Relaxed structures: R-3m Pt2Te3(0001) on Pm-3m BaMoO3(100)

6 cells of Pt2Te3(0001) on 5 of BaMoO3(100), with [1-210] along [010]; the film is strained by +0.4% and −3.4% in the plane and +2.6% along its normal. The learned potential PET-MAD placed the film on the substrate, for up to three pairs of terminations. DFT then relaxed up to 6 Å on each side of the interface, with the rest of the substrate held and the rest of the film rigid, and the same atoms of each slab alone.

The interface (15 Ba, 15 Mo, 45 O, 24 Pt and 36 Te atoms), relaxed in r2SCAN+rVV10:
135
Lattice="4.0299 0 0 0 20.1497 0 0 0 43.2" pbc="T T F"
O 0.001 2.014 7.41
O 2.017 4.027 7.408
O 0.001 6.044 7.41
O 2.017 8.057 7.408
O 0.001 10.074 7.41
O 2.017 12.087 7.408
O 0.001 14.104 7.41
O 2.017 16.117 7.408
O 0.001 18.134 7.41
O 2.017 20.146 7.408
Mo 2.016 2.017 7.495
Mo 2.016 6.047 7.495
Mo 2.016 10.077 7.495
Mo 2.016 14.107 7.495
Mo 2.016 18.137 7.495
Ba 4.028 -0.001 9.363
O 2.017 2.012 9.428
Ba 4.028 4.029 9.363
O 2.017 6.042 9.428
Ba 4.028 8.059 9.363
O 2.017 10.072 9.428
Ba 4.028 12.088 9.363
O 2.017 14.102 9.428
Ba 4.028 16.118 9.363
O 2.017 18.132 9.428
O 2.018 -0.001 11.444
O 0.001 2.014 11.445
O 2.018 4.029 11.444
O 0.001 6.044 11.445
O 2.018 8.059 11.444
O 0.001 10.074 11.445
O 2.018 12.089 11.444
O 0.001 14.104 11.445
O 2.018 16.119 11.444
O 0.001 18.134 11.445
Mo 2.015 2.015 11.457
Mo 2.015 6.045 11.457
Mo 2.015 10.075 11.457
Mo 2.015 14.105 11.457
Mo 2.015 18.135 11.457
O 2.015 2.018 13.432
O 2.015 6.034 13.428
O 2.015 10.085 13.429
O 2.015 14.103 13.432
O 2.015 18.136 13.421
Ba 0 0.009 13.461
Ba 0.001 4.025 13.466
Ba 0.001 8.059 13.46
Ba 0.001 12.095 13.465
Ba 0 16.113 13.461
O 2.015 8.06 15.448
O 0 18.138 15.447
O 2.015 0.006 15.47
O 0.001 2.018 15.482
Mo 2.015 2.023 15.497
O 2.016 4.024 15.484
O 0.001 6.027 15.462
Mo 2.016 6.024 15.481
O 0.001 10.092 15.462
Mo 2.016 10.094 15.481
O 2.016 12.097 15.484
O 0.001 14.104 15.481
Mo 2.016 14.101 15.497
O 2.015 16.117 15.466
Mo 2.015 18.137 15.463
O 2.016 2.016 17.43
O 2.015 6.057 17.403
O 2.015 10.065 17.405
O 2.016 14.111 17.429
O 2.014 18.133 17.386
Ba 0 8.058 17.459
Ba 4.028 16.144 17.55
Ba 0.003 12.11 17.643
Ba 4.027 20.135 17.552
Ba 0.004 4.008 17.667
Te 0.015 1.443 20.805
Te 2.029 4.806 20.817
Te 2.029 11.522 20.829
Te 0.015 14.809 20.828
Te 2.031 18.218 20.763
Te 0.015 8.14 20.91
Pt 2.03 0.344 22.207
Pt 0.014 3.702 22.236
Pt 0.016 17.13 22.2
Pt 2.03 7.056 22.288
Pt 0.014 10.426 22.264
Pt 2.03 13.772 22.258
Te 2.03 2.601 23.647
Te 2.031 16.057 23.633
Te 0.015 19.395 23.613
Te 0.015 5.946 23.692
Te 2.03 9.335 23.696
Te 0.015 12.691 23.684
Te 0.015 1.516 26.284
Te 2.03 4.874 26.284
Te 0.015 8.233 26.284
Te 2.03 11.591 26.284
Te 0.015 14.949 26.284
Te 2.03 18.308 26.284
Pt 2.032 0.431 27.529
Pt 0.017 3.789 27.529
Pt 2.032 7.147 27.529
Pt 0.017 10.505 27.529
Pt 2.032 13.864 27.529
Pt 0.017 17.222 27.529
Pt 2.034 2.693 29.021
Pt 0.019 6.052 29.021
Pt 2.034 9.41 29.021
Pt 0.019 12.768 29.021
Pt 2.034 16.127 29.021
Pt 0.019 19.485 29.021
Te 0.02 1.607 30.265
Te 2.035 4.965 30.265
Te 0.02 8.324 30.265
Te 2.035 11.682 30.265
Te 0.02 15.04 30.265
Te 2.035 18.399 30.265
Te 2.024 0.517 33
Te 0.009 3.875 33
Te 2.024 7.233 33
Te 0.009 10.591 33
Te 2.024 13.95 33
Te 0.009 17.308 33
Pt 2.024 2.783 34.413
Pt 0.009 6.142 34.413
Pt 2.024 9.5 34.413
Pt 0.009 12.858 34.413
Pt 2.024 16.216 34.413
Pt 0.009 19.575 34.413
Te 0.011 1.693 35.844
Te 2.026 5.051 35.844
Te 0.011 8.41 35.844
Te 2.026 11.768 35.844
Te 0.011 15.126 35.844
Te 2.026 18.485 35.844

The strained slab of R-3m Pt2Te3(0001) alone (24 Pt and 36 Te atoms), relaxed in r2SCAN+rVV10:
60
Lattice="4.0299 0 0 0 20.1497 0 0 0 28.8" pbc="T T F"
Te 0.021 1.458 6.871
Te 2.035 4.816 6.871
Te 0.021 8.174 6.871
Te 2.035 11.532 6.871
Te 0.021 14.891 6.871
Te 2.035 18.249 6.871
Pt 2.035 0.367 8.284
Pt 0.021 3.725 8.285
Pt 2.036 7.084 8.284
Pt 0.021 10.442 8.285
Pt 2.035 13.8 8.285
Pt 0.021 17.159 8.284
Te 2.035 2.636 9.681
Te 0.021 5.994 9.681
Te 2.035 9.352 9.681
Te 0.021 12.711 9.681
Te 2.035 16.069 9.681
Te 0.021 19.427 9.681
Te 0.026 1.549 12.407
Te 2.041 4.908 12.407
Te 0.026 8.266 12.407
Te 2.041 11.624 12.407
Te 0.026 14.982 12.407
Te 2.041 18.341 12.407
Pt 2.043 0.464 13.652
Pt 0.028 3.822 13.652
Pt 2.043 7.18 13.652
Pt 0.028 10.539 13.652
Pt 2.043 13.897 13.652
Pt 0.028 17.255 13.652
Pt 2.046 2.727 15.144
Pt 0.031 6.085 15.144
Pt 2.046 9.443 15.144
Pt 0.031 12.802 15.144
Pt 2.046 16.16 15.144
Pt 0.031 19.518 15.144
Te 0.031 1.64 16.388
Te 2.046 4.999 16.388
Te 0.031 8.357 16.388
Te 2.046 11.715 16.388
Te 0.031 15.073 16.388
Te 2.046 18.432 16.388
Te 2.036 0.55 19.123
Te 0.021 3.908 19.123
Te 2.036 7.266 19.123
Te 0.021 10.625 19.123
Te 2.036 13.983 19.123
Te 0.021 17.341 19.123
Pt 2.035 2.817 20.536
Pt 0.02 6.175 20.536
Pt 2.035 9.533 20.536
Pt 0.02 12.891 20.536
Pt 2.035 16.25 20.536
Pt 0.02 19.608 20.536
Te 0.022 1.726 21.968
Te 2.037 5.085 21.968
Te 0.022 8.443 21.968
Te 2.037 11.801 21.968
Te 0.022 15.159 21.968
Te 2.037 18.518 21.968

The interface (15 Ba, 15 Mo, 45 O, 24 Pt and 36 Te atoms), relaxed in r2SCAN+rVV10:
135
Lattice="4.0299 0 0 0 20.1497 0 0 0 40.96" pbc="T T F"
O 2.015 2.011 6.518
O 2.015 6.041 6.518
O 2.015 10.071 6.518
O 2.015 14.101 6.518
O 2.015 18.131 6.518
Ba 0.002 4.027 6.6
Ba 0.002 8.057 6.6
Ba 0.002 12.087 6.6
Ba 0.002 16.117 6.6
Ba 0.002 20.147 6.6
O 0.001 2.013 8.511
Mo 2.015 2.013 8.528
O 2.018 4.027 8.51
O 0.001 6.043 8.511
Mo 2.015 6.042 8.528
O 2.018 8.057 8.51
O 0.001 10.073 8.511
Mo 2.015 10.072 8.528
O 2.018 12.087 8.51
O 0.001 14.103 8.511
Mo 2.015 14.102 8.528
O 2.018 16.117 8.51
O 0.001 18.133 8.511
Mo 2.015 18.132 8.528
O 2.018 20.147 8.51
O 2.017 2.016 10.563
Ba 4.027 4.026 10.566
O 2.017 6.046 10.563
Ba 4.027 8.056 10.566
O 2.017 10.076 10.563
Ba 4.027 12.086 10.566
O 2.017 14.106 10.563
Ba 4.027 16.116 10.566
O 2.017 18.136 10.563
Ba 4.027 20.146 10.566
O 2.02 0 12.534
O 0.002 2.015 12.529
Mo 2.015 2.015 12.543
O 2.019 4.03 12.531
O 0.007 6.045 12.534
Mo 2.023 6.046 12.546
O 2.018 8.063 12.547
O 0.009 18.132 12.538
Mo 2.026 18.132 12.549
Mo 2.01 10.08 12.566
O 4.025 10.078 12.556
O 2.006 12.089 12.557
Mo 2.007 14.097 12.571
O 4.023 14.099 12.561
O 2.018 16.114 12.554
O 2.014 2.017 14.505
O 2.031 6.04 14.509
O 2.038 18.14 14.52
Ba 0.013 0.016 14.64
Ba 0.01 4.017 14.64
O 2.003 10.09 14.556
O 1.995 14.086 14.568
Ba 0.014 8.054 14.661
Ba 3.99 12.093 14.732
Ba 0.012 16.116 14.67
O 2.03 0.013 16.523
O 3.983 2.016 16.519
O 2.017 4.019 16.527
O 0.072 6.025 16.49
Mo 2.102 6.006 16.543
O 2.051 8.015 16.517
O 2.041 16.164 16.533
O 0.081 18.154 16.488
Mo 2.108 18.169 16.536
Mo 1.959 2.015 16.566
Mo 1.963 10.039 16.585
O 3.991 10.045 16.567
O 1.94 12.077 16.623
Mo 1.953 14.14 16.605
O 3.974 14.13 16.595
Te 1.334 2.007 19.285
Te 3.032 5.501 19.25
Te 3.117 18.664 19.299
Te 1.332 8.912 19.352
Te 1.325 15.194 19.428
Te 3.312 12.045 19.522
Pt 3.256 0.86 20.645
Pt 1.179 4.29 20.658
Pt 3.257 7.702 20.709
Pt 1.19 17.61 20.728
Pt 1.294 11.002 20.943
Pt 3.315 14.276 20.928
Te 3.241 3.149 22.065
Te 1.211 6.542 22.084
Te 1.222 19.921 22.079
Te 3.232 16.6 22.207
Te 3.314 9.866 22.291
Te 1.292 13.243 22.364
Te 1.26 2.062 24.868
Te 3.275 5.42 24.868
Te 1.26 8.778 24.868
Te 3.275 12.136 24.868
Te 1.26 15.495 24.868
Te 3.275 18.853 24.868
Pt 3.277 0.976 26.113
Pt 1.262 4.334 26.113
Pt 3.277 7.692 26.113
Pt 1.262 11.051 26.113
Pt 3.277 14.409 26.113
Pt 1.262 17.767 26.113
Pt 3.279 3.239 27.605
Pt 1.264 6.597 27.605
Pt 3.279 9.955 27.605
Pt 1.264 13.314 27.605
Pt 3.279 16.672 27.605
Pt 1.264 20.03 27.605
Te 1.265 2.153 28.849
Te 3.28 5.511 28.849
Te 1.265 8.869 28.849
Te 3.28 12.227 28.849
Te 1.265 15.586 28.849
Te 3.28 18.944 28.849
Te 3.27 1.062 31.584
Te 1.255 4.42 31.584
Te 3.27 7.779 31.584
Te 1.255 11.137 31.584
Te 3.27 14.495 31.584
Te 1.255 17.853 31.584
Pt 3.269 3.329 32.997
Pt 1.254 6.687 32.997
Pt 3.269 10.045 32.997
Pt 1.254 13.404 32.997
Pt 3.269 16.762 32.997
Pt 1.254 20.12 32.997
Te 1.256 2.239 34.429
Te 3.271 5.597 34.429
Te 1.256 8.955 34.429
Te 3.271 12.313 34.429
Te 1.256 15.672 34.429
Te 3.271 19.03 34.429
